Relaxed structures from a DFT study of an adatom of F on free-standing monolayer GaS

They can include metastable forms and reference structures, such as a clean host or a free molecule. Learned potentials proposed many of the starting structures, and made any amorphous part.

A slab (FGa72S72, net moment 1 μB), relaxed in rev-vdW-DF2:
145
Lattice="21.6599 0 0 -10.83 18.7581 0 0 0 21" pbc="T T F"
S 3.608 2.083 7.04
S 7.218 2.086 7.025
S 10.829 2.084 7.018
S 14.441 2.086 7.021
S 18.051 2.086 7.033
S -1.807 5.21 7.039
S 1.807 5.209 7.041
S 5.415 5.208 7.026
S 9.024 5.21 7.017
S 12.634 5.211 7.016
S 16.244 5.21 7.023
S -3.61 8.338 7.018
S 0 8.334 7.025
S 3.609 8.337 7.019
S 7.219 8.336 7.019
S 10.83 8.336 7.016
S 14.44 8.337 7.018
S -5.413 11.463 7.018
S -1.805 11.463 7.022
S 1.805 11.462 7.022
S 5.413 11.461 7.017
S 9.027 11.462 7.022
S 12.634 11.463 7.023
S -7.222 14.588 7.039
S -3.612 14.591 7.025
S -0.001 14.589 7.022
S 3.611 14.59 7.021
S 7.221 14.587 7.033
S 10.831 14.59 7.033
S -5.416 17.718 7.04
S -1.805 17.715 7.019
S 1.803 17.715 7.016
S 5.414 17.718 7.033
S 0 2.101 7.066
S -9.011 17.708 7.066
S 9.01 17.707 7.056
Ga 3.619 0.004 8.14
Ga 7.228 0.002 8.119
Ga 10.829 -0.001 8.11
Ga 14.431 0.002 8.114
Ga 18.039 0.005 8.129
Ga 1.814 3.132 8.14
Ga 5.418 3.128 8.124
Ga 9.026 3.128 8.112
Ga 12.633 3.128 8.11
Ga 16.242 3.128 8.119
Ga 19.845 3.133 8.137
Ga -0.001 6.256 8.128
Ga 3.616 6.259 8.12
Ga 7.222 6.253 8.113
Ga 10.829 6.253 8.109
Ga 14.437 6.253 8.111
Ga 18.043 6.26 8.118
Ga -5.415 9.379 8.111
Ga -1.806 9.379 8.115
Ga 1.805 9.379 8.116
Ga 5.414 9.379 8.111
Ga 9.025 9.376 8.111
Ga 12.634 9.376 8.111
Ga -3.61 12.505 8.115
Ga 0 12.505 8.114
Ga 3.61 12.505 8.113
Ga 7.217 12.496 8.114
Ga 10.83 12.501 8.119
Ga 14.443 12.496 8.117
Ga -5.412 15.63 8.127
Ga -1.805 15.632 8.115
Ga 1.805 15.632 8.113
Ga 5.412 15.63 8.121
Ga 9.024 15.62 8.129
Ga 12.635 15.62 8.137
Ga 21.657 -0.002 8.178
Ga 3.622 0.028 10.597
Ga 7.232 0 10.577
Ga 10.83 -0.001 10.571
Ga 14.428 0 10.572
Ga 18.036 0.03 10.585
Ga 1.836 3.123 10.597
Ga 5.425 3.132 10.586
Ga 9.028 3.128 10.572
Ga 12.632 3.128 10.57
Ga 16.234 3.132 10.581
Ga 19.823 3.124 10.594
Ga -3.616 6.263 10.575
Ga 0 6.254 10.586
Ga 3.616 6.263 10.578
Ga 7.223 6.254 10.573
Ga 10.83 6.253 10.569
Ga 14.436 6.254 10.571
Ga -5.415 9.379 10.571
Ga -1.805 9.38 10.576
Ga 1.805 9.38 10.576
Ga 5.414 9.379 10.571
Ga 9.025 9.375 10.571
Ga 12.634 9.375 10.571
Ga -7.214 12.494 10.575
Ga -3.61 12.505 10.576
Ga 0 12.505 10.573
Ga 3.61 12.505 10.574
Ga 7.214 12.495 10.572
Ga 10.83 12.493 10.581
Ga -5.414 15.631 10.586
Ga -1.804 15.632 10.575
Ga 1.805 15.632 10.573
Ga 5.415 15.631 10.579
Ga 9.044 15.604 10.586
Ga 12.617 15.606 10.594
S 3.626 2.093 11.705
S 7.228 2.085 11.67
S 10.831 2.084 11.662
S 14.432 2.085 11.666
S 18.033 2.092 11.7
S -1.819 5.224 11.668
S 1.817 5.224 11.67
S 5.42 5.217 11.67
S 9.027 5.212 11.664
S 12.633 5.211 11.662
S 16.239 5.216 11.667
S -3.613 8.343 11.669
S 0 8.341 11.671
S 3.613 8.344 11.67
S 7.22 8.337 11.663
S 10.83 8.334 11.663
S 14.439 8.337 11.662
S -5.411 11.458 11.669
S -1.804 11.464 11.666
S 1.805 11.464 11.665
S 5.411 11.459 11.667
S 9.022 11.456 11.666
S 12.637 11.456 11.668
S -7.215 14.571 11.667
S -3.606 14.587 11.67
S 0.001 14.589 11.665
S 3.608 14.588 11.667
S 7.216 14.573 11.662
S 10.829 14.571 11.7
S -5.397 17.72 11.669
S -1.798 17.715 11.669
S 1.8 17.715 11.667
S 5.399 17.72 11.662
S -0.001 2.268 11.786
S -8.866 17.623 11.786
S 8.871 17.627 11.766
Ga 0.002 0.001 12.204
F 10.822 18.753 13.984

A slab (FGa72S72, charge -1), relaxed in rev-vdW-DF2:
145
Lattice="21.6599 0 0 -10.83 18.7581 0 0 0 21" pbc="T T F"
S 0 2.048 7.027
S 3.598 2.077 7.05
S 7.215 2.086 7.027
S 10.83 2.084 7.028
S 14.445 2.086 7.028
S 18.062 2.078 7.05
S -1.808 5.208 7.04
S 1.808 5.208 7.04
S 5.414 5.205 7.028
S 9.025 5.21 7.027
S 12.635 5.21 7.027
S 16.246 5.205 7.028
S -3.61 8.337 7.021
S 0 8.338 7.022
S 3.61 8.337 7.022
S 7.22 8.337 7.028
S 10.83 8.337 7.027
S 14.44 8.337 7.028
S -5.414 11.462 7.021
S -1.804 11.463 7.025
S 1.806 11.463 7.025
S 5.414 11.462 7.022
S 9.029 11.467 7.028
S 12.631 11.467 7.027
S -7.223 14.588 7.039
S -3.608 14.588 7.021
S 0.001 14.589 7.025
S 3.608 14.588 7.022
S 7.224 14.588 7.04
S 10.83 14.603 7.049
S -9.057 17.734 7.026
S -5.416 17.72 7.039
S -1.804 17.715 7.021
S 1.804 17.715 7.022
S 5.415 17.72 7.04
S 9.055 17.734 7.023
Ga 7.215 -0.002 8.115
Ga 14.444 -0.001 8.117
Ga -1.741 3.089 8.102
Ga 1.741 3.089 8.102
Ga 5.396 3.115 8.122
Ga 9.019 3.123 8.117
Ga 12.641 3.123 8.117
Ga 16.264 3.115 8.122
Ga -3.606 6.249 8.116
Ga 0 6.248 8.116
Ga 3.606 6.249 8.117
Ga 7.214 6.249 8.117
Ga 14.446 6.249 8.117
Ga 10.83 6.252 8.117
Ga -5.411 9.381 8.114
Ga -1.804 9.376 8.114
Ga 1.804 9.376 8.115
Ga 5.411 9.381 8.115
Ga 9.026 9.386 8.117
Ga 12.635 9.386 8.117
Ga -7.221 12.51 8.116
Ga -3.612 12.507 8.114
Ga 0 12.505 8.115
Ga 3.613 12.507 8.115
Ga 7.221 12.51 8.117
Ga 10.83 12.528 8.122
Ga -5.418 15.634 8.115
Ga -1.808 15.632 8.114
Ga 1.808 15.632 8.115
Ga 5.419 15.634 8.116
Ga -9.025 15.705 8.101
Ga 9.026 15.706 8.1
Ga -7.284 18.722 8.1
Ga 7.284 18.721 8.1
Ga 0 18.754 8.114
Ga 21.658 -0.001 8.655
Ga 3.58 0.008 10.568
Ga 14.438 -0.002 10.572
Ga 18.081 0.008 10.568
Ga 1.797 3.096 10.569
Ga 5.408 3.122 10.581
Ga 9.021 3.124 10.576
Ga 12.639 3.124 10.577
Ga 16.251 3.122 10.581
Ga 19.863 3.096 10.569
Ga 0 6.248 10.574
Ga -3.609 6.254 10.572
Ga 3.609 6.254 10.572
Ga 7.216 6.25 10.576
Ga 10.83 6.253 10.576
Ga 14.444 6.25 10.576
Ga -5.41 9.381 10.573
Ga -1.803 9.376 10.575
Ga 1.804 9.376 10.575
Ga 5.411 9.381 10.574
Ga 9.025 9.384 10.577
Ga 12.635 9.384 10.576
Ga -7.217 12.505 10.571
Ga -3.611 12.508 10.574
Ga 0 12.505 10.574
Ga 3.612 12.508 10.575
Ga 7.218 12.504 10.572
Ga 10.83 12.513 10.581
Ga -5.419 15.634 10.573
Ga -1.808 15.631 10.574
Ga 1.808 15.631 10.575
Ga 5.419 15.634 10.573
Ga 9.047 15.654 10.567
Ga 12.613 15.654 10.568
Ga -3.608 18.756 10.571
Ga 0 18.753 10.574
S 3.61 2.084 11.681
S 7.221 2.083 11.67
S 10.83 2.082 11.664
S 14.438 2.083 11.671
S 18.05 2.084 11.68
S -1.814 5.215 11.652
S 1.815 5.215 11.652
S 5.415 5.212 11.67
S 9.025 5.21 11.667
S 12.635 5.211 11.667
S 16.245 5.212 11.67
S -3.61 8.34 11.667
S 0 8.339 11.668
S 3.611 8.34 11.668
S 7.219 8.337 11.664
S 10.83 8.336 11.667
S 14.442 8.338 11.663
S -5.411 11.461 11.667
S -1.804 11.463 11.663
S 1.805 11.463 11.664
S 5.412 11.461 11.668
S 9.024 11.463 11.67
S 12.637 11.463 11.67
S -7.22 14.579 11.651
S -3.608 14.589 11.667
S 0 14.589 11.664
S 3.609 14.589 11.668
S 7.221 14.579 11.651
S 10.83 14.59 11.679
S -5.406 17.721 11.651
S -1.802 17.714 11.667
S 1.802 17.714 11.668
S 5.406 17.722 11.651
S 0 2.293 11.863
S -8.843 17.611 11.862
S 8.843 17.611 11.862
Ga -0.001 -0.001 12.181
F 10.828 18.756 13.979
